Relaxed structures from a DFT study of these cases:
- tricarbonyl(1,3-cyclohexadiene)ruthenium adsorbed on a full inhibitor layer of pyridine (bound by pyridine → pyridine*; 2.5 per nm²) on bare Ru(0001)
- the reaction Ru(chd)(CO)3 → Ru(chd)(CO)2* + CO* (Ru(chd)(CO)3 = tricarbonyl(1,3-cyclohexadiene)ruthenium) at a full inhibitor layer of pyridine (bound by pyridine → pyridine*; 2.5 per nm²) on bare Ru(0001)
- the reaction Ru(chd)(CO)3 → Ru(chd)(CO)3* (between the inhibitors; Ru(chd)(CO)3 = tricarbonyl(1,3-cyclohexadiene)ruthenium) at a full inhibitor layer of pyridine (bound by pyridine → pyridine*; 2.5 per nm²) on bare Ru(0001)
- the reaction [C5H5N]* + Ru(chd)(CO)3 → [C5H5N]Ru(chd)(CO)2* + CO (Ru(chd)(CO)3 = tricarbonyl(1,3-cyclohexadiene)ruthenium) at a full inhibitor layer of pyridine (bound by pyridine → pyridine*; 2.5 per nm²) on bare Ru(0001)
- the reaction Ru(chd)(CO)3 → C9H7O3Ru* + H* (by C-H scission; Ru(chd)(CO)3 = tricarbonyl(1,3-cyclohexadiene)ruthenium) at a full inhibitor layer of pyridine (bound by pyridine → pyridine*; 2.5 per nm²) on bare Ru(0001)
- tricarbonyl(1,3-cyclohexadiene)ruthenium adsorbed on a full inhibitor layer of pyridine (bound by pyridine → pyridine*; 2.5 per nm²), less one molecule per cell, on bare Ru(0001)
- the reaction Ru(chd)(CO)3 → Ru(chd)(CO)2* + CO* (Ru(chd)(CO)3 = tricarbonyl(1,3-cyclohexadiene)ruthenium) at a full inhibitor layer of pyridine (bound by pyridine → pyridine*; 2.5 per nm²), less one molecule per cell, on bare Ru(0001)

They can include metastable forms and reference structures, such as a clean host or a free molecule. Learned potentials proposed many of the starting structures, and made any amorphous part.

A slab (C29H28N4O3Ru101), relaxed in r2SCAN+rVV10 with the first 50 atoms held:
165
Lattice="13.485 0 0 -6.7425 11.6784 0 0 0 27.5" pbc="T T F"
Ru 0 1.557 6
Ru 2.697 1.557 6
Ru 5.394 1.557 6
Ru 8.091 1.557 6
Ru 10.788 1.557 6
Ru -1.349 3.893 6
Ru 1.348 3.893 6
Ru 4.045 3.893 6
Ru 6.742 3.893 6
Ru 9.439 3.893 6
Ru -2.697 6.229 6
Ru 0 6.229 6
Ru 2.697 6.229 6
Ru 5.394 6.229 6
Ru 8.091 6.229 6
Ru -4.046 8.564 6
Ru -1.349 8.564 6
Ru 1.348 8.564 6
Ru 4.045 8.564 6
Ru 6.742 8.564 6
Ru -5.394 10.9 6
Ru -2.697 10.9 6
Ru 0 10.9 6
Ru 2.697 10.9 6
Ru 5.394 10.9 6
Ru 1.348 0.779 8.126
Ru 4.045 0.779 8.126
Ru 6.742 0.779 8.126
Ru 9.439 0.779 8.126
Ru 12.136 0.779 8.126
Ru 0 3.114 8.126
Ru 2.697 3.114 8.126
Ru 5.394 3.114 8.126
Ru 8.091 3.114 8.126
Ru 10.788 3.114 8.126
Ru -1.349 5.45 8.126
Ru 1.348 5.45 8.126
Ru 4.045 5.45 8.126
Ru 6.742 5.45 8.126
Ru 9.439 5.45 8.126
Ru -2.697 7.786 8.126
Ru 0 7.786 8.126
Ru 2.697 7.786 8.126
Ru 5.394 7.786 8.126
Ru 8.091 7.786 8.126
Ru -4.046 10.121 8.126
Ru -1.349 10.121 8.126
Ru 1.348 10.121 8.126
Ru 4.045 10.121 8.126
Ru 6.742 10.121 8.126
Ru -0.002 1.546 10.241
Ru 2.705 1.55 10.229
Ru 5.389 1.555 10.239
Ru 8.099 1.569 10.239
Ru 10.797 1.563 10.242
Ru -1.358 3.884 10.24
Ru -2.716 6.23 10.241
Ru 0.01 6.22 10.227
Ru 2.693 6.211 10.239
Ru 5.391 6.232 10.236
Ru 1.347 8.572 10.243
Ru 4.056 8.56 10.235
Ru 6.734 8.561 10.247
Ru 2.686 10.89 10.236
Ru 1.344 3.894 10.254
Ru 4.038 3.89 10.26
Ru 6.753 3.878 10.258
Ru 9.443 3.883 10.254
Ru 8.079 6.227 10.263
Ru -4.047 8.568 10.255
Ru -1.361 8.56 10.254
Ru -5.384 10.886 10.259
Ru -2.695 10.904 10.266
Ru 0.002 10.883 10.251
Ru 5.404 10.889 10.261
Ru 6.787 0.717 12.333
Ru 1.366 0.775 12.265
Ru 9.463 0.803 12.268
Ru 12.179 0.766 12.275
Ru 0.004 3.045 12.339
Ru 2.7 3.123 12.274
Ru 5.382 3.169 12.333
Ru 4.015 5.441 12.274
Ru 9.39 5.437 12.277
Ru -1.391 5.463 12.314
Ru 6.715 5.465 12.279
Ru 2.646 7.725 12.308
Ru -2.708 7.759 12.334
Ru -0.004 7.789 12.264
Ru -1.299 10.079 12.286
Ru 4.07 10.167 12.341
Ru 6.758 10.172 12.29
Ru 4.071 0.801 12.375
Ru 8.061 3.11 12.382
Ru 10.8 3.087 12.383
Ru 1.329 5.396 12.369
Ru 5.365 7.776 12.369
Ru 8.078 7.76 12.386
Ru 1.394 10.073 12.36
Ru -4.051 10.167 12.407
C 6.01 0.504 14.406
N 4.725 1.07 14.413
C 4.717 2.451 14.438
C 7.209 2.703 14.439
C 0.557 3.612 14.43
N 0.599 5.006 14.357
C -0.657 5.623 14.4
C 3.542 7.446 14.385
C 9.086 7.393 14.427
N -3.055 7.788 14.42
C 2.266 8.079 14.449
N 4.763 8.112 14.398
C -2.816 9.135 14.435
C 2.148 9.539 14.427
C 4.652 9.505 14.426
C 7.222 1.248 14.472
C -0.634 2.84 14.497
C 5.868 3.282 14.489
C -1.948 3.468 14.454
C -1.891 4.923 14.461
C 8.001 8.302 14.521
C -5.179 9.716 14.473
C 3.432 10.227 14.491
C -3.823 10.138 14.568
H 3.754 2.88 14.701
H 1.493 3.147 14.731
H 3.603 6.393 14.66
H 8.92 6.364 14.742
H -0.656 6.669 14.705
H -1.781 9.399 14.655
H -0.704 11.148 14.738
H -2.739 5.479 14.836
H 1.437 7.487 14.819
H 5.552 10.014 14.753
H -5.939 10.427 14.782
H 8.109 0.748 14.85
H -0.552 1.823 14.868
H 5.75 4.294 14.858
H 7.046 7.974 14.912
H -3.544 11.121 14.928
H 3.468 11.237 14.887
H 7.984 3.222 15.003
H 1.338 9.965 15.023
H 10.753 3.004 15.05
H 3.165 4.557 15.705
O 6.832 5.907 16.387
H 1.604 6.259 16.702
C 3.035 4.622 16.78
C 5.831 5.997 16.943
H 4.596 3.251 17.33
C 2.153 5.576 17.337
O 3.894 9.078 17.597
C 3.806 3.878 17.736
C 4.027 7.948 17.731
Ru 4.216 6.05 17.953
H 2.547 2.435 18.689
C 2.169 5.659 18.765
C 3.112 3.333 18.967
H 1.632 6.494 19.204
C 2.18 4.387 19.586
H 3.863 3.01 19.691
H 1.155 4.002 19.656
C 5.01 5.985 19.684
H 2.486 4.621 20.608
O 5.432 5.886 20.745

A slab (C29H28N4O3Ru101), relaxed in r2SCAN+rVV10 with the first 50 atoms held:
165
Lattice="13.485 0 0 -6.7425 11.6784 0 0 0 27.5" pbc="T T F"
Ru 0 1.557 6
Ru 2.697 1.557 6
Ru 5.394 1.557 6
Ru 8.091 1.557 6
Ru 10.788 1.557 6
Ru -1.349 3.893 6
Ru 1.348 3.893 6
Ru 4.045 3.893 6
Ru 6.742 3.893 6
Ru 9.439 3.893 6
Ru -2.697 6.229 6
Ru 0 6.229 6
Ru 2.697 6.229 6
Ru 5.394 6.229 6
Ru 8.091 6.229 6
Ru -4.046 8.564 6
Ru -1.349 8.564 6
Ru 1.348 8.564 6
Ru 4.045 8.564 6
Ru 6.742 8.564 6
Ru -5.394 10.9 6
Ru -2.697 10.9 6
Ru 0 10.9 6
Ru 2.697 10.9 6
Ru 5.394 10.9 6
Ru 1.348 0.779 8.126
Ru 4.045 0.779 8.126
Ru 6.742 0.779 8.126
Ru 9.439 0.779 8.126
Ru 12.136 0.779 8.126
Ru 0 3.114 8.126
Ru 2.697 3.114 8.126
Ru 5.394 3.114 8.126
Ru 8.091 3.114 8.126
Ru 10.788 3.114 8.126
Ru -1.349 5.45 8.126
Ru 1.348 5.45 8.126
Ru 4.045 5.45 8.126
Ru 6.742 5.45 8.126
Ru 9.439 5.45 8.126
Ru -2.697 7.786 8.126
Ru 0 7.786 8.126
Ru 2.697 7.786 8.126
Ru 5.394 7.786 8.126
Ru 8.091 7.786 8.126
Ru -4.046 10.121 8.126
Ru -1.349 10.121 8.126
Ru 1.348 10.121 8.126
Ru 4.045 10.121 8.126
Ru 6.742 10.121 8.126
Ru -0.002 1.546 10.241
Ru 2.706 1.55 10.23
Ru 5.387 1.556 10.243
Ru 8.096 1.569 10.24
Ru 10.796 1.563 10.243
Ru -1.357 3.884 10.24
Ru -2.715 6.23 10.241
Ru 0.009 6.22 10.226
Ru 2.691 6.211 10.235
Ru 5.392 6.232 10.236
Ru 1.345 8.573 10.24
Ru 4.056 8.561 10.232
Ru 6.735 8.56 10.246
Ru 2.686 10.89 10.237
Ru 1.344 3.894 10.252
Ru 4.038 3.889 10.259
Ru 6.752 3.88 10.255
Ru 9.444 3.883 10.253
Ru 8.078 6.226 10.263
Ru -4.047 8.568 10.257
Ru -1.362 8.561 10.255
Ru -5.384 10.885 10.26
Ru -2.696 10.905 10.267
Ru 0.001 10.883 10.251
Ru 5.404 10.889 10.262
Ru 6.788 0.716 12.331
Ru 1.369 0.772 12.265
Ru 9.461 0.802 12.267
Ru 12.179 0.764 12.276
Ru 0.005 3.042 12.337
Ru 2.701 3.125 12.273
Ru 5.379 3.167 12.345
Ru 4.016 5.44 12.272
Ru 9.39 5.434 12.276
Ru -1.389 5.46 12.314
Ru 6.714 5.463 12.28
Ru 2.646 7.726 12.295
Ru -2.707 7.757 12.337
Ru -0.004 7.789 12.263
Ru -1.301 10.079 12.287
Ru 4.07 10.165 12.343
Ru 6.758 10.171 12.289
Ru 4.064 0.811 12.386
Ru 8.066 3.109 12.378
Ru 10.804 3.085 12.382
Ru 1.326 5.396 12.366
Ru 5.364 7.777 12.366
Ru 8.079 7.758 12.389
Ru 1.393 10.072 12.36
Ru -4.052 10.163 12.413
C 5.986 0.515 14.409
N 4.732 1.137 14.415
C 7.294 2.654 14.439
C 0.569 3.603 14.426
N 0.604 4.998 14.361
C -0.653 5.613 14.4
C 3.532 7.445 14.359
C 9.083 7.378 14.425
N -3.054 7.761 14.423
C 2.257 8.074 14.433
N 4.756 8.102 14.399
C -2.798 9.102 14.447
C 2.142 9.533 14.428
C 4.648 9.495 14.432
C 7.235 1.197 14.467
C 4.789 2.525 14.454
C -0.62 2.827 14.493
C 5.983 3.292 14.498
C -1.936 3.453 14.453
C -1.884 4.907 14.461
C 8.007 8.297 14.525
C -5.157 9.709 14.481
C 3.428 10.218 14.495
H 3.585 6.384 14.593
C -3.796 10.117 14.572
H 1.509 3.14 14.721
H 8.914 6.346 14.731
H -0.654 6.653 14.718
H -1.762 9.35 14.678
H -0.775 11.154 14.728
H 8.094 0.653 14.848
H 3.86 3.003 14.753
H -2.733 5.46 14.838
H 1.433 7.477 14.807
H 5.548 10.002 14.763
H -5.911 10.426 14.793
H -0.535 1.809 14.864
H 5.918 4.308 14.872
H 7.047 7.979 14.918
H -3.511 11.097 14.936
H 3.467 11.228 14.891
H 10.767 2.984 15.049
H 8.093 3.124 15.013
H 1.331 9.953 15.027
H 2.665 4.965 15.685
H 4.955 6.036 16.161
C 3.166 4.86 16.643
C 4.429 5.449 16.908
O 0.141 7.377 17.187
C 1.18 7.034 17.533
H 1.487 3.977 17.641
O 4.098 9.246 17.724
C 2.519 4.285 17.785
C 3.642 8.206 17.884
Ru 2.903 6.454 18.116
H 3.465 2.443 18.316
C 4.858 5.38 18.27
H 5.733 5.967 18.529
C 3.325 3.442 18.749
H 5.502 3.409 18.784
C 4.685 4.092 19.046
H 2.756 3.3 19.669
C 2.595 6.454 20
H 4.789 4.298 20.113
O 2.45 6.386 21.134

A slab (C29H28N4O3Ru101), relaxed in r2SCAN+rVV10 with the first 50 atoms held:
165
Lattice="13.485 0 0 -6.7425 11.6784 0 0 0 27.5" pbc="T T F"
Ru 0 1.557 6
Ru 2.697 1.557 6
Ru 5.394 1.557 6
Ru 8.091 1.557 6
Ru 10.788 1.557 6
Ru -1.349 3.893 6
Ru 1.348 3.893 6
Ru 4.045 3.893 6
Ru 6.742 3.893 6
Ru 9.439 3.893 6
Ru -2.697 6.229 6
Ru 0 6.229 6
Ru 2.697 6.229 6
Ru 5.394 6.229 6
Ru 8.091 6.229 6
Ru -4.046 8.564 6
Ru -1.349 8.564 6
Ru 1.348 8.564 6
Ru 4.045 8.564 6
Ru 6.742 8.564 6
Ru -5.394 10.9 6
Ru -2.697 10.9 6
Ru 0 10.9 6
Ru 2.697 10.9 6
Ru 5.394 10.9 6
Ru 1.348 0.779 8.126
Ru 4.045 0.779 8.126
Ru 6.742 0.779 8.126
Ru 9.439 0.779 8.126
Ru 12.136 0.779 8.126
Ru 0 3.114 8.126
Ru 2.697 3.114 8.126
Ru 5.394 3.114 8.126
Ru 8.091 3.114 8.126
Ru 10.788 3.114 8.126
Ru -1.349 5.45 8.126
Ru 1.348 5.45 8.126
Ru 4.045 5.45 8.126
Ru 6.742 5.45 8.126
Ru 9.439 5.45 8.126
Ru -2.697 7.786 8.126
Ru 0 7.786 8.126
Ru 2.697 7.786 8.126
Ru 5.394 7.786 8.126
Ru 8.091 7.786 8.126
Ru -4.046 10.121 8.126
Ru -1.349 10.121 8.126
Ru 1.348 10.121 8.126
Ru 4.045 10.121 8.126
Ru 6.742 10.121 8.126
Ru 10.766 1.56 10.245
Ru 1.35 3.888 10.249
Ru 4.047 3.88 10.244
Ru 6.741 3.882 10.242
Ru -2.693 6.227 10.241
Ru 0.007 6.235 10.207
Ru 2.706 6.225 10.239
Ru 5.409 6.227 10.229
Ru -4.05 8.562 10.231
Ru -2.697 10.901 10.246
Ru 2.708 10.906 10.21
Ru 8.104 1.546 10.252
Ru 0 1.578 10.261
Ru 2.706 1.555 10.259
Ru 5.389 1.561 10.265
Ru -1.342 3.884 10.273
Ru 9.442 3.897 10.257
Ru 8.092 6.24 10.251
Ru -1.341 8.566 10.254
Ru 1.348 8.557 10.251
Ru 4.058 8.571 10.262
Ru 6.736 8.573 10.261
Ru -5.398 10.891 10.253
Ru 0.005 10.909 10.256
Ru 5.396 10.901 10.254
Ru 4.082 5.435 12.242
Ru 1.353 0.766 12.296
Ru 2.697 3.109 12.266
Ru 8.073 3.151 12.26
Ru 10.752 3.19 12.331
Ru 6.749 5.438 12.26
Ru -1.338 5.468 12.338
Ru 1.45 5.485 12.347
Ru 9.419 5.451 12.275
Ru -2.685 7.779 12.304
Ru -0.005 7.801 12.277
Ru 2.693 7.782 12.251
Ru -4.041 10.13 12.33
Ru -1.322 10.107 12.266
Ru 1.321 10.089 12.296
Ru 6.719 10.086 12.308
Ru 4.046 0.77 12.397
Ru 6.732 0.775 12.369
Ru 12.169 0.752 12.383
Ru 0.041 3.122 12.405
Ru 5.421 3.147 12.431
Ru 5.355 7.741 12.381
Ru 8.04 7.767 12.387
Ru 4.087 10.095 12.38
Ru 9.462 0.821 12.507
C 2.781 10.729 13.8
C 12.987 0.428 14.091
C 10.168 1.935 14.06
C -0.268 6.188 14.301
C -4.068 7.145 14.341
C 5.936 0.343 14.44
C 1.634 4.754 14.399
N 1.119 6.029 14.359
N -2.872 7.836 14.386
C -2.96 9.217 14.372
C 8.08 9.194 14.424
O 1.797 10.181 14.396
N 4.544 0.503 14.479
C 6.841 1.429 14.496
C 4.057 1.773 14.487
C 6.31 2.782 14.483
C 4.893 2.951 14.534
O 9.982 3.065 14.522
C 0.792 3.571 14.48
C -0.613 3.756 14.497
C -1.173 5.095 14.469
N 4.836 7.187 14.457
C 8.145 7.77 14.522
H 3.255 8.527 14.52
C -4.182 9.947 14.473
O 0.597 0.501 14.624
H 6.292 5.719 14.618
H 9.497 6.076 14.574
H -0.616 7.188 14.571
H -2.038 9.724 14.643
H 7.156 9.679 14.735
Ru 11.003 0.237 14.755
H 3.024 1.855 14.816
H 2.646 4.7 14.793
H -0.448 11.045 14.755
H 7.834 1.264 14.885
H 1.198 2.672 14.926
H -1.226 2.968 14.901
H 6.955 3.572 14.858
H -4.161 10.941 14.893
H 4.468 3.846 14.964
H -2.124 5.266 14.956
H 7.354 7.233 15.014
C 5.458 6.193 15.134
C 3.747 7.72 15.051
C 3.261 7.3 16.279
H 1.829 11.486 16.254
H -0.541 1.62 16.385
C 5.069 5.761 16.389
C 9.552 0.205 16.495
C 11.954 1.204 16.535
H 3.662 9.86 16.609
C 3.842 10.926 16.648
H 8.916 2.229 16.713
H 2.352 7.752 16.655
H 6.04 10.831 16.68
C 5.157 11.46 16.664
H 11.033 3.094 16.908
H 5.636 4.976 16.873
C 3.939 6.317 16.981
C 9.574 1.521 17.224
C 10.998 2.078 17.305
H 3.594 5.979 17.95
H 9.147 1.374 18.224
H 11.337 2.138 18.347

A slab (C29H28N4O3Ru101), relaxed in r2SCAN+rVV10 with the first 50 atoms held:
165
Lattice="13.485 0 0 -6.7425 11.6784 0 0 0 27.5" pbc="T T F"
Ru 0 1.557 6
Ru 2.697 1.557 6
Ru 5.394 1.557 6
Ru 8.091 1.557 6
Ru 10.788 1.557 6
Ru -1.349 3.893 6
Ru 1.348 3.893 6
Ru 4.045 3.893 6
Ru 6.742 3.893 6
Ru 9.439 3.893 6
Ru -2.697 6.229 6
Ru 0 6.229 6
Ru 2.697 6.229 6
Ru 5.394 6.229 6
Ru 8.091 6.229 6
Ru -4.046 8.564 6
Ru -1.349 8.564 6
Ru 1.348 8.564 6
Ru 4.045 8.564 6
Ru 6.742 8.564 6
Ru -5.394 10.9 6
Ru -2.697 10.9 6
Ru 0 10.9 6
Ru 2.697 10.9 6
Ru 5.394 10.9 6
Ru 1.348 0.779 8.126
Ru 4.045 0.779 8.126
Ru 6.742 0.779 8.126
Ru 9.439 0.779 8.126
Ru 12.136 0.779 8.126
Ru 0 3.114 8.126
Ru 2.697 3.114 8.126
Ru 5.394 3.114 8.126
Ru 8.091 3.114 8.126
Ru 10.788 3.114 8.126
Ru -1.349 5.45 8.126
Ru 1.348 5.45 8.126
Ru 4.045 5.45 8.126
Ru 6.742 5.45 8.126
Ru 9.439 5.45 8.126
Ru -2.697 7.786 8.126
Ru 0 7.786 8.126
Ru 2.697 7.786 8.126
Ru 5.394 7.786 8.126
Ru 8.091 7.786 8.126
Ru -4.046 10.121 8.126
Ru -1.349 10.121 8.126
Ru 1.348 10.121 8.126
Ru 4.045 10.121 8.126
Ru 6.742 10.121 8.126
Ru 2.713 1.569 10.199
Ru 8.068 1.572 10.242
Ru 10.794 1.553 10.225
Ru -1.338 3.88 10.244
Ru 4.052 3.892 10.224
Ru 0.01 6.238 10.207
Ru 2.709 6.235 10.236
Ru 5.412 6.237 10.235
Ru -4.051 8.556 10.227
Ru -5.404 10.884 10.24
Ru -2.697 10.905 10.237
Ru 2.703 10.896 10.23
Ru -0.002 1.572 10.263
Ru 5.389 1.563 10.257
Ru 1.348 3.882 10.259
Ru 6.74 3.885 10.254
Ru 9.466 3.882 10.274
Ru -2.693 6.218 10.254
Ru 8.096 6.227 10.26
Ru -1.347 8.566 10.251
Ru 1.347 8.556 10.253
Ru 4.051 8.581 10.28
Ru 6.737 8.568 10.266
Ru -0.003 10.901 10.25
Ru 5.395 10.896 10.263
Ru 2.723 3.102 12.248
Ru 4.08 5.433 12.234
Ru 1.393 0.741 12.292
Ru 6.709 0.781 12.347
Ru 9.428 0.777 12.297
Ru 8.113 3.17 12.307
Ru 6.726 5.442 12.266
Ru 9.44 5.443 12.291
Ru -1.343 5.459 12.325
Ru 1.458 5.482 12.343
Ru -2.698 7.782 12.301
Ru -0.026 7.803 12.286
Ru 2.692 7.783 12.268
Ru -4.043 10.118 12.324
Ru -1.334 10.107 12.259
Ru 1.322 10.084 12.298
Ru 6.718 10.087 12.33
Ru 4.007 0.762 12.39
Ru 12.222 0.75 12.434
Ru 10.808 3.005 12.398
Ru 0.03 3.135 12.419
Ru 5.4 3.143 12.435
Ru 8.041 7.743 12.393
Ru 5.351 7.764 12.386
Ru 4.058 10.148 12.406
C 2.723 10.955 13.841
C 0.057 0.618 13.857
C 9.685 2.541 14.062
C -0.188 6.386 14.229
N 1.173 6.107 14.346
C -4.106 7.129 14.334
C 5.813 0.349 14.429
C 1.559 4.79 14.419
N -2.925 7.85 14.381
C 7.981 9.135 14.431
C -3.055 9.228 14.386
O 1.761 10.313 14.378
N 4.42 0.438 14.456
C 6.649 1.48 14.481
C 3.845 1.677 14.458
C 6.042 2.798 14.511
C 4.625 2.896 14.51
O 8.834 3.326 14.509
C 0.615 3.688 14.5
C -0.766 4.02 14.51
C -1.193 5.391 14.465
N 4.854 7.31 14.495
H -0.45 7.435 14.452
C 8.091 7.714 14.533
C -4.295 9.919 14.472
Ru 10.524 0.821 14.632
H 6.064 5.629 14.573
H 9.481 6.06 14.565
H 3.56 8.909 14.652
H 7.048 9.602 14.748
H -2.152 9.76 14.664
H -0.522 11.066 14.732
H 7.659 1.368 14.834
H 2.815 1.693 14.806
H 2.555 4.652 14.823
H -1.471 3.291 14.869
H 6.636 3.6 14.926
H 4.157 3.776 14.926
H -4.314 10.912 14.894
O 0.516 0.581 14.966
H 0.936 2.773 14.984
H -2.111 5.677 14.956
H 7.316 7.133 15.002
C 5.314 6.202 15.117
C 3.908 8.014 15.151
H 8.228 0.343 16.326
H -0.785 2.042 16.283
C 4.874 5.779 16.359
C 3.383 7.63 16.375
H 3.313 10.382 16.419
H 5.702 11.294 16.387
C 11.587 0.264 16.502
C 9.23 0.734 16.466
C 11.703 1.659 16.461
C 3.515 11.441 16.492
H 10.729 3.547 16.677
H 5.308 4.889 16.796
H 2.587 8.223 16.808
H 8.603 2.716 16.951
C 3.871 6.496 17.002
C 10.757 2.58 17.188
C 9.345 1.99 17.288
H 3.483 6.174 17.961
H 11.167 2.783 18.187
H 9.101 1.752 18.332

A slab (C29H28N4O3Ru101), relaxed in r2SCAN+rVV10 with the first 50 atoms held:
165
Lattice="13.485 0 0 -6.7425 11.6784 0 0 0 27.5" pbc="T T F"
Ru 0 1.557 6
Ru 2.697 1.557 6
Ru 5.394 1.557 6
Ru 8.091 1.557 6
Ru 10.788 1.557 6
Ru -1.349 3.893 6
Ru 1.348 3.893 6
Ru 4.045 3.893 6
Ru 6.742 3.893 6
Ru 9.439 3.893 6
Ru -2.697 6.229 6
Ru 0 6.229 6
Ru 2.697 6.229 6
Ru 5.394 6.229 6
Ru 8.091 6.229 6
Ru -4.046 8.564 6
Ru -1.349 8.564 6
Ru 1.348 8.564 6
Ru 4.045 8.564 6
Ru 6.742 8.564 6
Ru -5.394 10.9 6
Ru -2.697 10.9 6
Ru 0 10.9 6
Ru 2.697 10.9 6
Ru 5.394 10.9 6
Ru 1.348 0.779 8.126
Ru 4.045 0.779 8.126
Ru 6.742 0.779 8.126
Ru 9.439 0.779 8.126
Ru 12.136 0.779 8.126
Ru 0 3.114 8.126
Ru 2.697 3.114 8.126
Ru 5.394 3.114 8.126
Ru 8.091 3.114 8.126
Ru 10.788 3.114 8.126
Ru -1.349 5.45 8.126
Ru 1.348 5.45 8.126
Ru 4.045 5.45 8.126
Ru 6.742 5.45 8.126
Ru 9.439 5.45 8.126
Ru -2.697 7.786 8.126
Ru 0 7.786 8.126
Ru 2.697 7.786 8.126
Ru 5.394 7.786 8.126
Ru 8.091 7.786 8.126
Ru -4.046 10.121 8.126
Ru -1.349 10.121 8.126
Ru 1.348 10.121 8.126
Ru 4.045 10.121 8.126
Ru 6.742 10.121 8.126
Ru -0.005 1.547 10.236
Ru 2.709 1.547 10.236
Ru 5.387 1.553 10.249
Ru 8.101 1.564 10.233
Ru 10.795 1.562 10.24
Ru -1.359 3.884 10.237
Ru 1.348 3.893 10.245
Ru -2.715 6.229 10.237
Ru 0.009 6.223 10.22
Ru 2.693 6.215 10.241
Ru 5.392 6.23 10.238
Ru 1.35 8.572 10.249
Ru 4.054 8.56 10.233
Ru 6.737 8.558 10.244
Ru 0.001 10.882 10.247
Ru 2.688 10.89 10.243
Ru 4.039 3.889 10.255
Ru 6.751 3.883 10.25
Ru 9.447 3.884 10.253
Ru 8.079 6.228 10.261
Ru -4.046 8.568 10.252
Ru -1.359 8.56 10.25
Ru -5.388 10.882 10.252
Ru -2.694 10.911 10.267
Ru 5.401 10.887 10.262
Ru 6.79 0.708 12.327
Ru 1.326 0.758 12.286
Ru 9.468 0.804 12.271
Ru 12.178 0.766 12.273
Ru -0.007 3.057 12.32
Ru 2.703 3.146 12.288
Ru 5.38 3.17 12.349
Ru 4.016 5.432 12.276
Ru 9.396 5.439 12.274
Ru -1.391 5.461 12.307
Ru 6.72 5.458 12.28
Ru 2.645 7.727 12.312
Ru -2.7 7.76 12.327
Ru -0.006 7.783 12.263
Ru 5.374 7.771 12.35
Ru -1.3 10.08 12.284
Ru 6.758 10.171 12.288
Ru 8.08 3.11 12.36
Ru 10.804 3.09 12.382
Ru 1.323 5.401 12.358
Ru 8.08 7.765 12.381
Ru 1.387 10.069 12.355
Ru -4.054 10.156 12.399
Ru 4.065 10.16 12.35
Ru 4.106 0.802 12.455
H 2.598 1.512 13.321
C 6.178 0.573 14.433
N 4.917 1.179 14.449
C 7.416 1.281 14.44
C 7.457 2.74 14.44
C -1.911 3.502 14.441
C 0.592 3.67 14.426
N 0.626 5.059 14.367
C -0.634 5.665 14.388
C 3.66 7.35 14.378
C 9.151 7.369 14.414
N -2.994 7.771 14.414
N 4.866 8.034 14.399
C -2.756 9.118 14.417
C 2.26 9.419 14.423
C 4.748 9.423 14.427
C 4.956 2.573 14.474
C -0.59 2.887 14.472
C 6.136 3.357 14.496
C -1.863 4.956 14.453
C 2.377 7.965 14.466
C 8.06 8.27 14.521
C -5.123 9.685 14.482
C 3.522 10.133 14.507
H 3.733 6.291 14.634
H -1.721 9.389 14.638
C -3.768 10.115 14.554
H 1.534 3.209 14.707
H 8.993 6.332 14.707
H -0.643 6.712 14.691
H 5.649 9.939 14.743
H 8.297 0.745 14.787
H -0.498 1.863 14.815
H 4.024 3.042 14.776
H -2.708 5.502 14.844
H -5.885 10.388 14.804
H -0.562 11.22 14.774
H 6.052 4.378 14.862
H 1.564 7.363 14.855
H 7.11 7.933 14.919
H 1.404 9.855 14.942
H -3.486 11.096 14.912
H 3.539 11.142 14.907
H 10.799 3.031 15.047
H 8.244 3.209 15.029
H 1.448 0.681 15.544
O 3.286 4.815 16.545
C 1.507 0.835 16.618
H 3.581 1.33 16.602
H -0.583 1.137 16.839
C 2.494 4.263 17.171
C 2.849 0.872 17.274
C 0.383 1.114 17.332
H -3.521 11.525 17.44
O -1.265 4.824 17.606
C -0.293 4.277 17.881
Ru 1.306 3.347 18.345
C 2.778 1.616 18.591
C 0.39 1.329 18.766
H 3.723 1.829 19.078
H -0.53 1.253 19.329
C 1.638 1.449 19.418
C 1.611 4.395 19.872
H 1.688 1.538 20.495
O 1.795 5.152 20.718
